Relaxed surfaces of CuI (F-43m)

Miller indices refer to the conventional cell with roughly a = 6.0 Å. A slab's termination, or an adsorbate's site, needn't be the most stable one. Unless it was free, the lattice is the bulk crystal's, which may come from another functional.

A (100) slab (10 Cu and 10 I atoms), relaxed in r2SCAN:
20
Lattice="6.0236 0 0 0 6.0236 0 0 0 29.3389" pbc="T T F"
I 1.635 1.635 8.543
I 4.389 4.388 8.543
Cu 0 0 9.397
Cu 3.012 0 10.031
Cu 0 3.012 10.032
I 4.515 1.508 11.652
I 1.508 4.516 11.652
Cu 0 0 13.142
Cu 3.012 3.012 13.189
I 1.498 1.506 14.669
I 4.526 4.518 14.669
Cu 3.012 0 16.15
Cu 0 3.012 16.197
I 4.515 1.504 17.687
I 1.508 4.519 17.687
Cu 0 0 19.307
Cu 3.012 3.012 19.308
Cu 0 3.012 19.942
I 1.635 1.376 20.796
I 4.389 4.647 20.796

A (100) slab (20 Cu and 20 I atoms), relaxed in r2SCAN:
40
Lattice="6.0236 0 0 0 12.0471 0 0 0 29.3389" pbc="T T F"
I 1.557 1.644 8.52
I 4.434 4.522 8.518
I 1.557 7.668 8.52
I 4.434 10.546 8.518
Cu 0.589 5.489 9.327
Cu 0.589 11.513 9.327
Cu 2.957 0.024 10.014
Cu 0.029 3.121 10.014
Cu 2.957 6.047 10.014
Cu 0.029 9.145 10.014
I 4.529 1.548 11.569
I 4.529 7.572 11.569
I 1.53 4.548 11.718
I 1.53 10.572 11.718
Cu 5.994 0.088 13.125
Cu 5.994 6.111 13.125
Cu 3.111 2.971 13.18
Cu 3.111 8.994 13.18
I 1.497 1.563 14.656
I 4.526 4.575 14.656
I 1.497 7.587 14.656
I 4.526 10.599 14.656
Cu 2.912 5.983 16.131
Cu 2.912 12.006 16.131
Cu 0.028 3.099 16.187
Cu 0.028 9.123 16.187
I 4.492 1.536 17.594
I 4.492 7.56 17.594
I 1.494 4.56 17.743
I 1.494 10.584 17.743
Cu 5.994 0.109 19.298
Cu 3.066 3.035 19.297
Cu 5.994 6.133 19.298
Cu 3.066 9.059 19.297
Cu 5.433 2.477 19.985
Cu 5.433 8.501 19.985
I 1.588 1.51 20.794
I 4.465 4.656 20.792
I 1.588 7.534 20.794
I 4.465 10.68 20.792
